Relaxed surfaces of NbV2O6 (P42/mnm)

Miller indices refer to the conventional cell with roughly a = 4.6 Å, c = 9.0 Å. A slab's termination, or an adsorbate's site, needn't be the most stable one. Unless it was free, the lattice is the bulk crystal's, which may come from another functional.

A (110) slab (8 Nb, 48 O and 16 V atoms, net moment 24 μB), relaxed in r2SCAN with the first 30 atoms held:
72
Lattice="6.5016 0 0 0 8.9551 0 0 0 27.169" pbc="T T F"
Nb 0 0 11.959
O 1.318 1.497 11.959
V 3.251 1.497 11.959
O 5.183 1.497 11.959
V 0 2.981 11.959
O 1.26 4.478 11.959
Nb 3.251 4.478 11.959
O 5.242 4.478 11.959
V 0 5.974 11.959
O 1.318 7.458 11.959
V 3.251 7.458 11.959
O 5.183 7.458 11.959
O 3.251 0 13.219
O 3.251 2.981 13.277
O 3.251 5.974 13.277
O 0 0 13.95
O 0 2.981 13.892
O 0 5.974 13.892
Nb 3.251 0 15.21
V 0 1.497 15.21
O 1.933 1.497 15.21
O 4.569 1.497 15.21
V 3.251 2.981 15.21
Nb 0 4.478 15.21
O 1.991 4.478 15.21
O 4.511 4.478 15.21
V 3.251 5.974 15.21
V 0 7.458 15.21
O 1.933 7.458 15.21
O 4.569 7.458 15.21
O 0 0 7.532
O 0 2.946 7.464
O 0 6.009 7.464
V 0 1.471 8.539
O 2.009 1.494 8.48
O 4.493 1.494 8.48
O 2.046 4.478 8.525
O 4.455 4.478 8.525
V 0 7.484 8.539
O 2.009 7.461 8.48
O 4.493 7.461 8.48
Nb 0 4.478 8.555
Nb 3.251 0 8.821
V 3.251 2.986 8.818
V 3.251 5.969 8.818
O 0 0 9.975
O 0 2.955 10.003
O 0 6 10.003
O 3.251 0 10.647
O 3.251 2.965 10.598
O 3.251 5.99 10.598
O 0 0 16.522
O 0 2.965 16.571
O 0 5.99 16.571
O 3.251 0 17.194
O 3.251 2.955 17.166
O 3.251 6 17.166
Nb 0 0 18.348
V 0 2.986 18.351
V 0 5.969 18.351
V 3.251 1.471 18.63
O 1.205 4.478 18.644
Nb 3.251 4.478 18.614
O 5.297 4.478 18.644
V 3.251 7.484 18.63
O 1.242 1.494 18.689
O 5.26 1.494 18.689
O 1.242 7.461 18.689
O 5.26 7.461 18.689
O 3.251 0 19.637
O 3.251 2.946 19.705
O 3.251 6.009 19.705

A (100) slab (6 Nb, 36 O and 12 V atoms, net moment 18 μB), relaxed in r2SCAN with the first 22 atoms held:
54
Lattice="4.5973 0 0 0 8.9551 0 0 0 28.1377" pbc="T T F"
O 3.231 2.981 11.553
O 3.231 5.974 11.553
O 0.932 1.497 11.987
O 0.891 4.478 12.029
O 0.932 7.458 11.987
Nb 0 0 12.92
V 0 2.981 12.92
V 0 5.974 12.92
O 3.706 4.478 13.81
O 3.665 1.497 13.852
O 3.665 7.458 13.852
O 1.408 0 14.327
O 1.367 2.981 14.286
O 1.367 5.974 14.286
V 2.299 1.497 15.218
Nb 2.299 4.478 15.218
V 2.299 7.458 15.218
O 3.19 0 16.109
O 3.231 2.981 16.15
O 3.231 5.974 16.15
O 0.932 1.497 16.585
O 0.932 7.458 16.585
O 0.572 1.548 7.341
O 0.572 7.407 7.341
O 0.373 4.478 7.354
Nb 0.1 0 8.289
V 0.048 3.035 8.42
V 0.048 5.92 8.42
O 3.477 1.535 9.083
O 3.477 7.42 9.083
O 3.517 4.478 9.166
O 1.325 0 9.666
O 1.278 3.008 9.682
O 1.278 5.947 9.682
V 2.307 1.493 10.588
V 2.307 7.462 10.588
Nb 2.345 4.478 10.753
O 3.21 0 11.445
O 0.911 4.478 16.693
Nb 0.046 0 17.385
V 0.009 2.985 17.55
V 0.009 5.97 17.55
O 3.576 1.469 18.455
O 3.624 4.478 18.472
O 3.576 7.486 18.455
O 1.218 0 18.972
O 1.178 2.942 19.055
O 1.178 6.013 19.055
V 2.347 1.443 19.718
V 2.347 7.512 19.718
Nb 2.399 4.478 19.849
O 2.672 0 20.783
O 2.871 2.93 20.797
O 2.871 6.025 20.797

A (210) slab (10 Nb, 60 O and 20 V atoms, net moment 30 μB), relaxed in r2SCAN with the first 36 atoms held:
90
Lattice="8.9551 0 0 0 10.28 0 0 0 25.6995" pbc="T T F"
O 1.497 6.973 11.308
O 4.478 7.029 11.326
O 7.458 6.973 11.308
O 2.981 1.445 11.502
O 5.974 1.445 11.502
O 0 1.426 11.557
Nb 0 8.224 11.725
V 2.981 8.224 11.725
V 5.974 8.224 11.725
O 0 4.742 11.892
O 2.981 4.723 11.947
O 5.974 4.723 11.947
O 4.478 9.419 12.123
O 1.497 9.475 12.141
O 7.458 9.475 12.141
V 1.497 1.028 12.753
Nb 4.478 1.028 12.753
V 7.458 1.028 12.753
O 1.497 2.861 13.364
O 4.478 2.917 13.382
O 7.458 2.861 13.364
O 0 7.594 13.613
O 2.981 7.613 13.558
O 5.974 7.613 13.558
Nb 0 4.112 13.781
V 2.981 4.112 13.781
V 5.974 4.112 13.781
O 0 0.63 13.948
O 2.981 0.611 14.003
O 5.974 0.611 14.003
O 4.478 5.307 14.179
O 1.497 5.363 14.197
O 7.458 5.363 14.197
V 1.497 7.196 14.809
Nb 4.478 7.196 14.809
V 7.458 7.196 14.809
O 2.973 9.356 7.462
O 5.982 9.356 7.462
O 0 8.931 7.587
Nb 4.478 9.394 8.545
V 1.439 9.357 8.611
V 7.516 9.357 8.611
O 1.477 0.969 8.974
O 7.478 0.969 8.974
O 4.478 0.894 9.101
O 2.916 5.543 9.563
O 6.039 5.543 9.563
O 0 5.571 9.598
V 2.969 2.047 9.762
V 5.986 2.047 9.762
Nb 0 2.069 9.833
O 4.478 3.252 9.82
O 2.904 8.783 9.85
O 6.051 8.783 9.85
O 1.439 3.331 9.895
O 7.516 3.331 9.895
O 0 9.045 9.97
V 1.464 5.236 10.566
Nb 4.478 5.197 10.643
V 7.491 5.236 10.566
O 4.478 9.034 15.504
O 2.96 3.436 15.584
O 5.995 3.436 15.584
V 2.977 0.012 15.726
V 5.978 0.012 15.726
Nb 0 0.086 15.711
O 0 3.502 15.682
O 1.483 9.021 15.653
O 7.472 9.021 15.653
O 0 6.771 16.07
O 2.991 6.772 16.104
O 5.964 6.772 16.104
O 4.478 1.008 16.432
O 1.453 1.146 16.417
O 7.502 1.146 16.417
Nb 4.478 3.005 16.922
V 1.47 3.062 17.046
V 7.485 3.062 17.046
O 4.478 4.877 17.447
O 1.584 4.909 17.685
O 7.371 4.909 17.685
V 3.025 6.172 17.836
V 5.93 6.172 17.836
Nb 0 6.344 17.86
O 2.93 2.668 18
O 6.025 2.668 18
O 0 2.759 18.004
O 1.524 7.219 18.467
O 7.431 7.219 18.467
O 4.478 6.924 18.649

A (101) slab (6 Nb, 36 O and 12 V atoms, net moment 18 μB), relaxed in r2SCAN with the first 18 atoms held:
54
Lattice="4.5973 0 0 0 10.0662 0 0 0 25.9855" pbc="T T F"
O 0.932 2.861 11.48
O 1.367 7.895 11.48
V 0 1.116 11.631
V 2.299 6.149 11.631
O 3.19 4.41 11.74
O 3.706 9.443 11.74
O 1.367 0.492 12.847
O 0.932 5.525 12.847
Nb 0 3.767 12.993
Nb 2.299 8.8 12.993
O 3.665 2.01 13.138
O 3.231 7.043 13.138
O 1.408 3.124 14.245
O 0.891 8.158 14.245
V 2.299 1.386 14.354
V 0 6.419 14.354
O 3.665 4.673 14.506
O 3.231 9.706 14.506
O 0.542 4.788 7.29
O 1.757 9.821 7.29
O 3.46 1.918 7.412
O 3.436 6.951 7.412
V 4.47 3.227 7.843
V 2.426 8.26 7.843
Nb 2.266 0.892 8.811
O 1.274 2.599 8.793
Nb 0.033 5.925 8.811
O 1.024 7.632 8.793
O 3.51 4.223 9.032
O 3.386 9.256 9.032
O 0.987 0.216 10.061
O 1.312 5.249 10.061
O 3.298 1.741 10.289
V 2.267 3.486 10.313
O 3.598 6.774 10.289
V 0.032 8.519 10.313
O 0.999 0.76 15.697
V 2.33 4.049 15.673
O 1.3 5.794 15.697
V 4.566 9.082 15.673
O 3.285 2.286 15.924
O 3.611 7.319 15.924
O 1.088 3.311 16.953
O 1.211 8.344 16.953
Nb 4.565 1.61 17.174
O 3.323 4.935 17.192
Nb 2.331 6.643 17.174
O 3.573 9.969 17.192
V 0.127 4.308 18.142
V 2.171 9.341 18.142
O 1.161 0.584 18.573
O 1.137 5.617 18.573
O 4.056 2.746 18.695
O 2.84 7.779 18.695
